Relaxed structures from a DFT study of Ge (Fd-3m); in tension along [221]

They can include metastable forms, forms that only their symmetry keeps from distorting, and reference structures, such as a clean host or a free molecule. Many lattices were held, and may come from another functional.

The crystal (Ge), relaxed in r2SCAN with its tensile strain held at 1% and its other strains free:
{"group": "C2/m", "cell": {"a": 6.95, "b": 4.015, "c": 4.054, "beta": 125.3}, "sites": [["Ge", "4i", 0.1244, 0.5, 0.8739]]}

The crystal (Ge), relaxed in r2SCAN with its tensile strain held at 2.5% and its other strains free:
{"group": "C2/m", "cell": {"a": 6.939, "b": 4.013, "c": 4.11, "beta": 125.41}, "sites": [["Ge", "4i", 0.1236, 0.5, 0.8725]]}

The crystal (Ge), relaxed in r2SCAN with its tensile strain held at 5% and its other strains free:
{"group": "C2/m", "cell": {"a": 6.922, "b": 4.008, "c": 4.203, "beta": 125.61}, "sites": [["Ge", "4i", 0.1222, 0.5, 0.8702]]}

The crystal (Ge), relaxed in r2SCAN with its tensile strain held at 7.5% and its other strains free:
{"group": "C2/m", "cell": {"a": 6.913, "b": 4.005, "c": 4.301, "beta": 125.94}, "sites": [["Ge", "4i", 0.121, 0.5, 0.8687]]}

The crystal (Ge), relaxed in r2SCAN with its tensile strain held at 10% and its other strains free:
{"group": "C2/m", "cell": {"a": 6.906, "b": 4.007, "c": 4.399, "beta": 126.34}, "sites": [["Ge", "4i", 0.1201, 0.5, 0.8679]]}

The crystal (Ge), relaxed in r2SCAN with its tensile strain held at 12.5% and its other strains free:
{"group": "C2/m", "cell": {"a": 6.895, "b": 4.003, "c": 4.496, "beta": 126.72}, "sites": [["Ge", "4i", 0.1188, 0.5, 0.8666]]}

The crystal (Ge), relaxed in r2SCAN with its tensile strain held at 15% and its other strains free:
{"group": "C2/m", "cell": {"a": 6.889, "b": 4.005, "c": 4.598, "beta": 127.3}, "sites": [["Ge", "4i", 0.1174, 0.5, 0.8654]]}

The crystal (Ge), relaxed in r2SCAN with its tensile strain held at 17.5% and its other strains free:
{"group": "C2/m", "cell": {"a": 6.872, "b": 4.007, "c": 4.699, "beta": 127.85}, "sites": [["Ge", "4i", 0.1163, 0.5, 0.865]]}

The crystal (Ge), relaxed in r2SCAN with its tensile strain held at 22.5% and its other strains free:
{"group": "C2/m", "cell": {"a": 6.811, "b": 4.01, "c": 4.9, "beta": 129.17}, "sites": [["Ge", "4i", 0.114, 0.5, 0.864]]}

The crystal (Ge), relaxed in r2SCAN with its tensile strain held at 25% and its other strains free:
{"group": "C2/m", "cell": {"a": 6.786, "b": 4.012, "c": 5.005, "beta": 130.05}, "sites": [["Ge", "4i", 0.1121, 0.5, 0.8638]]}

The crystal (Ge), relaxed in r2SCAN with its tensile strain held at 27.5% and its other strains free:
{"group": "C2/m", "cell": {"a": 6.857, "b": 4.018, "c": 5.054, "beta": 128.03}, "sites": [["Ge", "4i", 0.1205, 0.5, 0.8878]]}

The crystal (Ge), relaxed in r2SCAN with its tensile strain held at 20% and its other strains free:
{"group": "C2/m", "cell": {"a": 6.837, "b": 4.007, "c": 4.803, "beta": 128.66}, "sites": [["Ge", "4i", 0.1147, 0.5, 0.8636]]}

The crystal (Ge), relaxed in PBEsol with its tensile strain held at 1% and its other strains free:
{"group": "C2/m", "cell": {"a": 6.94, "b": 4.01, "c": 4.049, "beta": 125.27}, "sites": [["Ge", "4i", 0.1244, 0.5, 0.8737]]}

The crystal (Ge), relaxed in PBEsol with its tensile strain held at 2.5% and its other strains free:
{"group": "C2/m", "cell": {"a": 6.927, "b": 4.007, "c": 4.105, "beta": 125.41}, "sites": [["Ge", "4i", 0.1234, 0.5, 0.8721]]}

The crystal (Ge), relaxed in PBEsol with its tensile strain held at 5% and its other strains free:
{"group": "C2/m", "cell": {"a": 6.911, "b": 4.003, "c": 4.2, "beta": 125.66}, "sites": [["Ge", "4i", 0.1219, 0.5, 0.8697]]}

The crystal (Ge), relaxed in PBEsol with its tensile strain held at 7.5% and its other strains free:
{"group": "C2/m", "cell": {"a": 6.897, "b": 3.999, "c": 4.297, "beta": 126.02}, "sites": [["Ge", "4i", 0.1204, 0.5, 0.8677]]}

The crystal (Ge), relaxed in PBEsol with its tensile strain held at 10% and its other strains free:
{"group": "C2/m", "cell": {"a": 6.882, "b": 3.995, "c": 4.397, "beta": 126.51}, "sites": [["Ge", "4i", 0.1188, 0.5, 0.8657]]}

The crystal (Ge), relaxed in PBEsol with its tensile strain held at 12.5% and its other strains free:
{"group": "C2/m", "cell": {"a": 6.859, "b": 3.991, "c": 4.5, "beta": 127.17}, "sites": [["Ge", "4i", 0.1169, 0.5, 0.8636]]}

The crystal (Ge), relaxed in PBEsol with its tensile strain held at 15% and its other strains free:
{"group": "C2/m", "cell": {"a": 6.834, "b": 3.99, "c": 4.605, "beta": 127.96}, "sites": [["Ge", "4i", 0.1147, 0.5, 0.8615]]}

The crystal (Ge), relaxed in PBEsol with its tensile strain held at 20% and its other strains free:
{"group": "C2/m", "cell": {"a": 6.693, "b": 3.981, "c": 4.836, "beta": 130.93}, "sites": [["Ge", "4i", 0.1061, 0.5, 0.8502]]}

The crystal (Ge), relaxed in PBEsol with its tensile strain held at 22.5% and its other strains free:
{"group": "C2/m", "cell": {"a": 6.577, "b": 3.956, "c": 4.751, "beta": 131.09}, "sites": [["Ge", "4i", 0.2425, 0, 0.3366]]}

The crystal (Ge), relaxed in PBEsol with its tensile strain held at 17.5% and its other strains free:
{"group": "C2/m", "cell": {"a": 6.771, "b": 3.988, "c": 4.718, "beta": 129.26}, "sites": [["Ge", "4i", 0.1111, 0.5, 0.8567]]}

The crystal (Ge), relaxed in RPBE with its tensile strain held at 1% and its other strains free:
{"group": "C2/m", "cell": {"a": 7.117, "b": 4.11, "c": 4.151, "beta": 125.28}, "sites": [["Ge", "4i", 0.1244, 0.5, 0.8738]]}

The crystal (Ge), relaxed in RPBE with its tensile strain held at 2.5% and its other strains free:
{"group": "C2/m", "cell": {"a": 7.106, "b": 4.108, "c": 4.208, "beta": 125.38}, "sites": [["Ge", "4i", 0.1236, 0.5, 0.8724]]}

The crystal (Ge), relaxed in RPBE with its tensile strain held at 5% and its other strains free:
{"group": "C2/m", "cell": {"a": 7.094, "b": 4.106, "c": 4.304, "beta": 125.58}, "sites": [["Ge", "4i", 0.1224, 0.5, 0.8704]]}

The crystal (Ge), relaxed in RPBE with its tensile strain held at 7.5% and its other strains free:
{"group": "C2/m", "cell": {"a": 7.088, "b": 4.104, "c": 4.403, "beta": 125.87}, "sites": [["Ge", "4i", 0.1212, 0.5, 0.8691]]}

The crystal (Ge), relaxed in RPBE with its tensile strain held at 10% and its other strains free:
{"group": "C2/m", "cell": {"a": 7.079, "b": 4.1, "c": 4.502, "beta": 126.19}, "sites": [["Ge", "4i", 0.1199, 0.5, 0.8674]]}

The crystal (Ge), relaxed in RPBE with its tensile strain held at 12.5% and its other strains free:
{"group": "C2/m", "cell": {"a": 7.073, "b": 4.101, "c": 4.605, "beta": 126.67}, "sites": [["Ge", "4i", 0.1187, 0.5, 0.8665]]}

The crystal (Ge), relaxed in RPBE with its tensile strain held at 15% and its other strains free:
{"group": "C2/m", "cell": {"a": 7.059, "b": 4.102, "c": 4.703, "beta": 127.01}, "sites": [["Ge", "4i", 0.1179, 0.5, 0.866]]}

The crystal (Ge), relaxed in RPBE with its tensile strain held at 17.5% and its other strains free:
{"group": "C2/m", "cell": {"a": 7.043, "b": 4.107, "c": 4.8, "beta": 127.32}, "sites": [["Ge", "4i", 0.1176, 0.5, 0.8667]]}

The crystal (Ge), relaxed in RPBE with its tensile strain held at 22.5% and its other strains free:
{"group": "C2/m", "cell": {"a": 7.019, "b": 4.118, "c": 4.986, "beta": 127.63}, "sites": [["Ge", "4i", 0.1185, 0.5, 0.8745]]}

The crystal (Ge), relaxed in RPBE with its tensile strain held at 21.25% and its other strains free:
{"group": "C2/m", "cell": {"a": 7.004, "b": 4.112, "c": 4.943, "beta": 127.75}, "sites": [["Ge", "4i", 0.1173, 0.5, 0.8688]]}

The crystal (Ge), relaxed in RPBE with its tensile strain held at 20% and its other strains free:
{"group": "C2/m", "cell": {"a": 7.017, "b": 4.111, "c": 4.897, "beta": 127.67}, "sites": [["Ge", "4i", 0.1173, 0.5, 0.8679]]}
